Relaxed surfaces of CrB2 (P6/mmm)

Miller indices refer to the conventional cell with roughly a = 3.0 Å, c = 3.1 Å. A slab's termination, or an adsorbate's site, needn't be the most stable one. Unless it was free, the lattice is the bulk crystal's, which may come from another functional.

A (11-23) slab (52 B and 26 Cr atoms), relaxed in r2SCAN:
78
Lattice="5.1073 0 0 0 10.8596 0 0 0 25.2754" pbc="T T F"
B 1.749 9.869 7.279
B 3.358 9.869 7.279
Cr 0 2.417 7.627
Cr 2.554 7.899 7.688
B 0.866 0.302 7.927
B 4.242 0.302 7.927
B 1.735 5.732 8.04
B 3.372 5.732 8.04
Cr 0 9.114 8.33
Cr 2.554 3.768 8.513
B 1.707 1.58 8.739
B 3.4 1.58 8.739
B 0.854 6.983 8.722
B 4.253 6.983 8.722
Cr 0 4.946 9.183
Cr 2.554 10.429 9.326
B 0.86 2.815 9.643
B 4.248 2.815 9.643
B 1.697 8.218 9.67
B 3.41 8.218 9.67
Cr 0 0.715 10.098
Cr 2.554 6.154 10.186
B 1.701 4.031 10.532
B 3.406 4.031 10.532
B 0.852 9.468 10.495
B 4.255 9.468 10.495
Cr 0 7.343 10.94
Cr 2.554 1.922 10.966
B 0.848 5.268 11.359
B 4.259 5.268 11.359
B 1.701 10.685 11.376
B 3.406 10.685 11.376
Cr 0 3.17 11.784
Cr 2.554 8.573 11.778
B 0.847 1.061 12.21
B 4.26 1.061 12.21
B 1.703 6.475 12.238
B 3.404 6.475 12.238
Cr 2.554 4.385 12.649
Cr 0 9.814 12.627
B 0.85 7.725 13.037
B 4.257 7.725 13.037
B 1.707 2.278 13.065
B 3.401 2.278 13.065
Cr 2.554 0.17 13.492
Cr 0 5.626 13.497
B 0.853 3.514 13.9
B 4.254 3.514 13.9
B 1.705 8.931 13.915
B 3.402 8.931 13.915
Cr 0 1.417 14.309
Cr 2.554 6.856 14.335
B 0.853 10.168 14.743
B 4.255 10.168 14.743
B 1.702 4.731 14.781
B 3.406 4.731 14.781
Cr 0 8.045 15.089
Cr 2.554 2.625 15.177
B 1.694 0.525 15.632
B 3.413 0.525 15.632
B 0.856 5.981 15.606
B 4.251 5.981 15.606
Cr 0 3.77 15.949
Cr 2.554 9.251 16.092
B 0.846 1.76 16.535
B 4.261 1.76 16.535
B 1.7 7.215 16.554
B 3.407 7.215 16.554
Cr 0 10.43 16.762
Cr 2.554 5.085 16.945
B 0.818 8.466 17.236
B 4.289 8.466 17.236
B 1.688 3.039 17.347
B 3.419 3.039 17.347
Cr 2.554 0.923 17.648
Cr 0 6.3 17.586
B 0.804 4.332 17.996
B 4.303 4.332 17.996
